Relaxed structures: amorphous Al72B17Si11 oxide

A learned potential made each cell by melting and quenching, and DFT then relaxed it at 0 K.

A cell of the glass, with its volume free (Al29B7O62Si4), relaxed in r2SCAN+rVV10:
102
Lattice="10.4009 0 0 0 10.4009 0 0 0 10.4009" pbc="T T T"
O 4.189 3.245 0.039
O 1.465 10.112 0.061
O 8.655 5.89 0.183
O 2.753 7.539 0.232
O 4.471 9.617 0.209
Al 7.577 8.09 0.256
O 9.442 8.07 0.312
O 10.066 3.323 0.435
B 9.755 6.672 0.423
O 7.175 9.813 0.367
O 2.264 1.994 0.646
Al 1.362 3.594 0.609
O 9.369 0.654 0.75
Al 8.506 4.204 0.688
B 3.638 2.257 0.823
O 0.548 6.142 0.752
Al 10.375 9.55 0.785
Al 5.671 0.281 0.968
O 6.546 4.137 1.088
Al 3.32 8.771 1.252
O 4.428 1.555 1.71
O 6.876 7.6 1.758
O 7.492 1.983 2.105
O 1.658 4.121 2.256
Al 1.126 5.82 2.361
Al 8.99 1.086 2.482
Si 6.905 3.428 2.527
O 4.352 7.805 2.463
O 0.317 9.255 2.487
O 2.847 9.834 2.566
O 5.58 9.984 2.607
O 8.358 4.28 2.664
Si 5.89 8.362 2.728
O 10.05 6.625 3.066
Al 1.359 0.209 3.241
O 0.119 1.624 3.245
Al 4.02 0.593 3.329
O 8.229 10.213 3.279
O 2.536 1.568 3.701
O 5.801 3.387 3.665
O 2.193 6.399 3.666
Al 9.209 5.278 3.854
Al 1.341 2.889 4.004
Al 3.747 7.122 3.976
Al 10.396 8.197 4.035
O 5.071 5.978 4.117
O 6.382 8.174 4.295
O 0.304 4.43 4.401
Al 7.643 9.445 4.632
Al 4.763 4.339 4.69
O 1.087 9.575 4.732
O 4.611 0.215 5.003
O 3.051 4.055 5.013
O 8.106 5.913 5.01
O 8.964 8.463 5.057
Al 1.389 5.69 5.178
Al 6.415 6.481 5.284
O 3.643 7.947 5.443
O 0.364 7.043 5.515
O 1.483 2.574 6.006
B 1.043 10.147 5.98
O 7.395 0.028 6.094
O 5.674 4.925 6.127
Al 5.772 0.739 6.224
Al 9.067 7.12 6.239
B 2.398 3.661 6.323
Al 3.719 9.356 6.375
O 5.89 2.415 6.45
O 2.273 0.056 6.577
O 10.338 0.127 6.601
O 1.733 4.919 6.723
O 7 7.267 6.754
Si 6.266 3.799 7.128
O 7.856 3.974 7.206
Al 8.786 10.197 7.24
O 9.448 5.816 7.448
Al 2.088 1.644 7.514
O 3.193 3.147 7.455
O 4.983 10.169 7.452
B 9.01 4.537 7.573
O 8.677 8.476 7.711
B 7.423 7.816 7.933
O 9.998 3.788 8.178
O 3.319 8.518 8.195
Al 0.848 5.227 8.259
O 8.684 0.924 8.583
O 5.577 3.968 8.587
O 1.26 6.879 8.56
O 3.777 5.95 8.736
Al 3.634 4.23 8.907
Al 4.109 9.897 8.941
O 3.022 0.877 8.986
O 0.909 1.628 8.964
Si 2.771 7.182 9.038
O 6.869 7.676 9.125
Al 9.694 2.386 9.251
O 1.883 4.301 9.486
B 1.848 0.916 9.854
O 7.958 2.93 9.865
O 6.055 1.399 10.038
Al 7.816 0.926 10.128
Al 6.061 3.154 10.075

A cell of the glass, with its volume free (Al28B6O61Si5), relaxed in r2SCAN+rVV10:
100
Lattice="10.3489 0 0 0 10.3489 0 0 0 10.3489" pbc="T T T"
O 3.987 2.532 0.001
O 1.858 0.745 0.229
Si 6.175 6.486 0.315
O 6.939 0.463 0.422
O 10.21 4.24 0.489
O 10.013 6.814 0.652
Al 1.097 5.677 0.82
O 4.605 6.256 0.776
O 8.577 9.087 0.766
O 2.416 4.42 0.946
O 8.47 2.674 1.039
Al 3.421 7.604 1.248
B 7.533 9.931 1.182
O 4.601 8.924 1.283
B 3.927 2.356 1.443
B 9.188 3.782 1.35
B 1.872 0.951 1.545
Al 8.786 7.442 1.678
O 7.098 6.702 1.759
O 5.147 1.544 1.951
O 2.214 6.599 1.974
O 2.777 1.883 2.077
O 4.51 3.583 2.156
Al 3.414 5.109 2.294
Al 5.236 10.13 2.317
O 1.1 0.35 2.497
O 8.987 4.513 2.483
O 7.04 9.782 2.462
B 5.576 2.759 2.568
O 8.915 8.292 3.235
O 6.634 2.952 3.271
O 4.563 6.096 3.318
Al 6.254 6.542 3.446
B 7.567 8.939 3.626
O 4.246 9.958 3.687
Al 7.984 3.933 3.788
Al 1.302 1.199 3.999
O 2.635 4.774 3.969
O 6.539 8.126 3.998
O 0.844 2.86 4.079
O 7.134 5.355 4.444
Al 9.725 9.051 4.734
O 7.975 9.834 4.67
O 10.186 0.504 4.904
Si 1.405 4.133 4.872
O 8.708 2.927 4.971
Al 3.828 5.777 4.973
O 1.114 8.541 5.109
Si 3.996 0.139 5.152
O 2.541 0.865 5.249
O 0.359 5.324 5.234
O 5.35 0.846 5.696
Si 9.43 1.741 5.722
O 5.201 6.755 5.657
O 4.748 4.394 5.76
Al 6.868 0.048 5.894
Al 0.767 6.891 5.923
O 9.322 7.807 5.988
Al 6.301 5.343 6.05
O 2.141 3.495 6.23
O 2.619 6.29 6.222
O 3.712 9.176 6.156
O 8.049 1.169 6.588
Al 1.926 9.185 6.582
Al 5.024 8.072 6.735
O 0.069 2.134 6.89
O 6.588 8.968 6.894
Al 3.709 3.789 6.979
O 6.972 4.056 7.08
Al 8.008 7.867 7.141
O 7.169 6.385 7.291
Al 1.744 1.983 7.427
Al 7.453 2.514 7.57
O 1.241 7.696 7.569
O 1.764 0.118 7.795
O 3.636 2.207 7.754
Al 2.77 6.471 8.103
O 4.224 7.556 8.18
O 3.555 4.809 8.421
Al 7.779 5.094 8.39
O 9.548 5.542 8.455
O 8.865 8.217 8.648
O 6.392 1.889 8.8
O 8.576 3.182 8.799
O 1.389 3.123 8.861
Al 4.677 1.52 9.017
Al 10.183 3.94 9.066
Al 0.097 7.133 9.093
O 4.188 10.232 9.131
O 9.034 0.616 9.274
O 1.527 6.044 9.421
Al 2.113 9.804 9.487
Si 9.335 9.467 9.622
Al 2.818 3.789 9.717
Al 4.65 8.639 9.653
O 0.498 8.951 9.729
O 6.887 5.281 9.884
O 6.242 7.891 9.869
Al 7.889 1.785 10.009
O 2.872 8.288 10.076

A cell of the glass, with its volume free (Al29B7O62Si4), relaxed in r2SCAN+rVV10:
102
Lattice="10.5444 0 0 0 10.5444 0 0 0 10.5444" pbc="T T T"
O 7.092 5.203 0.066
O 10.317 1.517 0.218
Al 1.87 8.64 0.179
Al 3.042 3.863 0.297
O 9.744 4.099 0.286
Al 4.255 9.307 0.513
O 1.223 6.835 0.669
O 8.444 9.492 0.704
Al 10.027 7.361 0.763
O 5.331 0.288 0.936
O 0.157 9.038 0.987
Al 6.781 9.749 1.018
Si 9.648 2.71 1.114
O 8.01 2.461 1.392
B 9.578 9.78 1.396
Al 4.874 1.919 1.471
O 2.296 4.914 1.599
O 3.314 2.728 1.672
B 1.765 6.15 1.717
O 3.076 8.901 1.79
O 9.191 6.708 2.087
B 7.31 3.319 2.171
O 6.017 2.896 2.539
O 10.288 2.713 2.579
O 9.441 10.442 2.579
O 7.758 4.485 2.685
O 6.236 9.245 2.687
Al 2.486 3.64 3.047
O 1.757 6.795 2.96
Si 8.29 5.939 3.155
Al 2.917 8.126 3.309
O 1.125 10.524 3.394
B 10.398 0.291 3.479
O 4.5 1.137 3.493
O 1.087 4.435 3.848
O 7.145 6.823 3.798
O 4.343 7.118 3.779
Al 5.859 0.002 3.877
O 3.996 4.189 3.865
Al 5.905 7.954 3.936
O 1.993 2.242 4.115
Al 5.104 2.803 4.085
Al 2.576 0.569 4.238
O 7.177 1.037 4.244
Al 0.287 2.85 4.236
O 9.339 5.493 4.385
Al 0.892 6.056 4.423
O 2.986 9.323 4.542
O 9.878 1.093 4.585
Al 4.032 5.689 4.84
O 0.259 7.586 4.919
O 5.513 9.297 5.117
B 8.859 4.487 5.227
Si 8.363 0.72 5.312
O 2.387 5.981 5.489
O 7.598 4.318 5.552
O 9.909 3.654 5.697
O 8.333 9.692 5.731
O 5.296 2.8 5.824
O 3.378 0.773 5.873
B 0.126 8.291 6.021
Al 3.953 9.599 5.999
O 5.173 5.576 6.09
O 0.799 9.395 6.383
O 8.184 1.632 6.603
Al 6.174 4.256 6.56
Al 3.81 2.262 6.712
O 2.684 3.517 6.869
Al 2.266 5.15 7.071
O 9.752 7.782 7.096
Al 8.428 9.013 7.339
Al 9.937 3.982 7.495
O 0.555 5.365 7.62
O 3.772 9.282 7.66
Al 0.545 9.801 8.056
Al 8.691 1.33 8.244
O 4.339 1.439 8.239
O 8.554 4.693 8.192
O 2.893 6.294 8.179
O 9.391 10.23 8.246
O 10.116 2.434 8.273
O 5.908 3.748 8.253
O 7.152 8.463 8.326
O 1.528 0.645 8.441
Al 0.071 6.911 8.429
Al 3.222 0.092 8.584
O 5.471 6.898 8.874
Al 5.791 2.086 8.985
O 0.964 8.377 9.069
O 7.266 1.289 9.198
B 6.212 8.03 9.156
Si 3.929 6.601 9.309
Al 0.84 1.994 9.431
O 2.025 3.177 9.7
O 9.502 6.683 9.785
Al 5.763 4.504 9.87
Al 8.641 5.08 9.884
O 4.134 5.171 10.17
O 2.945 10.156 10.237
O 3.465 7.763 10.29
O 5.903 8.711 10.385
O 5.214 2.864 10.502

A cell of the glass, with its volume free (Al27B7O59Si4), relaxed in r2SCAN+rVV10:
97
Lattice="10.2969 0 0 0 10.2969 0 0 0 10.2969" pbc="T T T"
O 9.988 4.205 0.202
Si 7.981 9.263 0.214
O 7.48 0.493 0.478
O 7.644 3.28 0.75
O 1.49 0.593 0.829
Al 8.645 1.816 0.837
O 9.465 9.065 0.846
O 3.942 9.78 0.891
Al 4.311 2.464 1.009
O 4.884 4.157 0.973
Al 3.845 5.65 1.023
O 6.902 8.244 0.958
O 2.196 4.8 1.162
Al 7.732 6.616 1.218
B 10.221 8.072 1.391
O 1.256 8.127 1.546
Al 5.214 8.723 1.581
O 4.591 7.11 1.779
Al 2.283 9.552 1.825
Al 6.421 3.796 1.934
O 9.433 6.991 1.897
O 2.929 2.323 2.049
O 9.657 1.719 2.164
O 5.605 2.068 2.201
Al 1.081 1.686 2.293
O 6.867 5.528 2.294
Al 2.673 3.89 2.85
O 5.977 9.555 3.022
O 3.607 5.319 3.095
O 3.446 8.807 3.183
O 1.514 0.161 3.303
O 1.077 3.323 3.278
Al 3.802 7.012 3.446
Al 5.523 0.905 3.492
Al 9.57 6.982 3.707
O 6.703 3.773 3.899
O 8.97 5.233 4.047
Al 7.269 5.551 4.043
O 0.918 6.042 4.021
O 7.785 7.32 3.976
O 10.047 8.614 4.171
Al 0.141 4.379 4.252
Al 6.599 8.504 4.329
O 4.022 0.691 4.508
Si 0.487 9.978 4.531
O 3.538 3.094 4.638
O 5.305 7.203 4.603
O 10.05 1.048 4.841
O 6.654 1.538 4.757
B 7.085 2.851 4.816
O 2.686 7.336 4.886
Al 3.168 9.215 4.908
B 3.41 1.795 5.076
B 1.598 6.547 5.149
O 6.56 9.43 5.729
O 0.121 3.674 5.84
O 1.563 9.538 5.773
O 7.924 3.105 5.878
O 6.815 5.579 5.949
Si 5.404 6.458 6.11
O 2.659 1.54 6.192
Al 9.739 2.038 6.224
O 4.136 5.544 6.243
Al 7.069 0.621 6.324
Al 3.796 3.897 6.266
O 1.13 6.194 6.345
O 3.835 9.058 6.611
O 8.728 0.774 6.924
B 1.878 2.368 6.972
O 4.999 2.938 6.959
O 2.238 3.689 7.12
Al 7.706 4.433 7.07
Al 0.633 4.813 7.279
O 5.55 7.495 7.312
O 0.743 1.86 7.524
B 4.838 8.638 7.543
Al 2.209 9.162 7.46
O 9.238 4.681 7.899
O 6.611 1.069 7.991
Al 5.737 2.51 8.437
O 2.047 7.71 8.355
O 7.005 3.762 8.547
Al 8.246 0.577 8.614
O 2.31 0.151 8.689
O 4.897 9.292 8.7
O 1.415 5.439 8.94
O 8.15 9.164 8.928
B 2.372 6.573 9.008
Al 3.9 0.13 9.531
Al 1.046 1.297 9.494
O 9.509 1.44 9.558
O 4.601 1.79 9.693
O 1.809 2.871 9.744
Al 8.409 4.422 9.69
O 3.472 6.361 9.741
O 7.848 6.007 9.969
Si 1.25 4.304 10.214

A cell of the glass, with its volume free (Al28B6O61Si5), relaxed in r2SCAN+rVV10:
100
Lattice="10.3659 0 0 0 10.3659 0 0 0 10.3659" pbc="T T T"
B 2.797 6.966 0.013
Al 10.331 2.72 0.084
O 1.665 3.157 0.64
O 4.878 9.779 0.624
O 7.352 6.124 0.673
O 7.837 0.11 0.814
O 10.345 9.26 0.818
Al 6.552 9.306 0.855
O 2.633 7.786 1.136
O 4.248 2.778 1.283
O 9.559 4.297 1.272
Al 3.302 9.453 1.334
O 4.845 5.663 1.41
Al 9.026 6.024 1.41
Al 9.396 0.071 1.695
O 9.997 1.794 1.804
Al 2.665 2.161 1.799
O 2.495 0.432 2.244
Al 6.306 6.291 2.155
O 6.33 8.198 2.243
Al 4.013 4.326 2.36
O 10.282 6.783 2.438
Al 1.685 7.002 2.405
Si 9.363 3.196 2.511
O 2.464 5.5 2.847
O 7.86 2.936 2.888
O 7.849 5.882 3.011
O 3.942 8.934 3.094
O 2.779 3.108 3.278
O 9.445 9.642 3.301
O 5.389 4.262 3.475
O 1.475 8.367 3.539
Si 5.36 8.322 3.615
O 10.323 3.707 3.694
O 5.715 1.202 3.75
Al 6.393 2.8 3.751
Al 1.577 4.256 3.788
Al 10.071 7.981 3.79
Al 2.347 9.869 3.829
O 5.508 6.716 3.962
B 7.884 6.443 4.255
O 8.411 7.653 4.527
O 0.861 0.582 4.669
O 5.984 9.168 4.823
Al 9.495 0.112 4.883
Si 6.325 0.399 5.027
O 7.916 0.755 5.058
Al 5.817 5.084 5.069
O 0.135 6.976 5.282
O 6.468 3.408 5.437
O 7.571 5.769 5.444
O 3.098 10.101 5.438
O 1.746 4.818 5.496
Al 1.884 0.925 6.03
Al 8.97 6.782 6.23
O 1.921 2.589 6.316
O 4.546 5.218 6.271
O 9.743 9.465 6.309
O 5.678 0.887 6.418
Al 1.386 6.4 6.354
B 2.072 3.88 6.464
O 2.541 7.542 6.83
Al 6.185 2.475 6.88
Al 3.126 9.128 6.948
B 4.139 4.363 7.217
O 10.31 5.804 7.369
O 1.988 0.073 7.597
O 2.687 4.461 7.582
O 8.345 7.681 7.645
O 4.829 3.303 7.704
Si 9.138 9.18 7.772
O 7.507 2.557 7.971
O 4.511 9.234 8.088
O 8.171 10.278 8.339
B 9.922 5.033 8.434
O 6.092 6.261 8.658
O 8.589 5.165 8.819
Al 5.283 7.825 8.819
O 10.33 8.836 8.845
Si 1.955 0.668 9.149
O 0.358 4.113 9.059
O 3.354 1.603 9.216
Al 7.682 3.706 9.263
Al 4.48 0.148 9.4
Al 7.627 1.154 9.385
Al 7.74 6.854 9.35
O 5.821 1.295 9.507
O 0.584 1.351 9.473
Al 2.063 4.392 9.688
O 3.785 4.356 9.736
O 3.976 7.035 9.69
O 6.696 8.372 9.744
Al 4.742 2.808 9.835
O 6.165 3.932 10.025
Al 5.163 5.419 10.013
O 2.64 9.843 10.015
O 8.604 2.475 10.102
O 1.818 6.07 10.189
B 10.041 8.459 10.15
O 9.344 7.247 10.311

A cell of the glass, with its volume free (Al29B7O62Si4), relaxed in r2SCAN+rVV10:
102
Lattice="10.3256 0 0 0 10.3256 0 0 0 10.3256" pbc="T T T"
Al 5.159 5.34 0.186
O 6.869 6.083 0.175
Al 6.461 2.441 0.282
Al 0.771 5.008 0.704
O 0.54 1.585 0.901
O 3.85 4.333 0.918
O 3.275 9.887 0.867
O 7.89 3.05 0.994
O 6.752 8.8 1.022
O 9.252 5.445 1.101
O 0.923 6.846 1.072
Al 0.294 10.097 1.391
O 5.17 2.359 1.604
Al 6.751 7.191 1.609
B 4.191 3.378 1.758
O 5.154 6.45 1.793
O 9.502 8.76 1.943
O 1.176 4.021 2.09
Al 9.834 7.036 2.11
Al 8.036 4.256 2.208
Al 10.263 2.442 2.484
Al 3.214 9.46 2.54
O 9.43 0.834 2.661
O 1.439 9.92 2.743
O 8.094 6.811 2.868
O 2.845 7.764 2.926
O 3.659 3.221 3.024
O 6.58 4.385 3.136
O 5.004 8.761 3.218
O 6.142 0.561 3.328
Al 4.804 1.707 3.308
Al 4.492 6.975 3.308
Al 8.844 9.697 3.313
O 9.227 3.653 3.352
O 0.691 6.603 3.548
B 6.101 9.559 3.47
O 3.492 0.554 3.653
Al 2.084 3.736 3.689
O 1.143 2.235 3.783
O 7.309 8.987 3.929
B 2.137 7.139 3.977
Al 1.782 0.687 4.094
O 3.137 6.046 4.314
B 0.18 5.772 4.505
Al 8.166 7.424 4.646
O 5.658 6.44 4.711
O 9.617 8.695 4.667
O 0.877 4.625 4.848
Al 6.245 4.658 4.785
O 5.104 2.324 4.97
O 9.26 5.866 5.037
Al 9.436 3.81 5.16
O 1.828 7.882 5.165
O 2.852 3.271 5.523
O 1.2 0.051 5.596
O 9.126 2.086 5.595
Si 0.636 8.879 5.635
O 7.572 3.771 5.705
B 4.248 3.152 5.889
O 4.871 4.472 5.948
Al 4.082 6.102 5.906
B 7.908 2.416 6.005
Al 5.443 1.161 6.283
O 7.759 7.762 6.353
O 5.336 9.815 6.363
O 7.113 1.5 6.721
Al 1.869 4.11 6.744
O 2.574 5.777 6.898
Al 6.156 8.375 6.864
O 0.155 3.84 7.046
O 4.59 7.488 6.953
O 4.459 2.363 7.152
O 0.219 8.589 7.192
Al 8.75 8.395 7.878
Al 3.579 8.509 8.018
O 9.106 10.141 8.233
Al 7.914 1.052 8.305
O 2.535 9.981 8.341
Si 9.62 3.746 8.441
O 2.752 3.979 8.365
O 7 8.662 8.427
O 8.614 2.546 8.495
O 8.739 5.053 8.495
Al 0.635 10.125 8.451
Si 2.699 5.776 8.615
O 2.346 7.509 8.717
O 0.826 1.503 8.838
Al 4.171 3.036 8.793
O 4.192 5.971 9.211
O 4.672 9.366 9.185
O 9.356 7.439 9.293
O 1.233 5.635 9.39
O 5.646 3.664 9.585
Si 3.453 0.087 9.708
O 6.737 0.887 9.652
O 3.784 1.622 9.688
Al 0.843 7.535 9.768
Al 6.334 9.455 9.845
O 0.211 3.508 9.87
Al 8.469 6.007 9.852
B 0.571 2.141 9.971
O 0.679 9.34 10.09
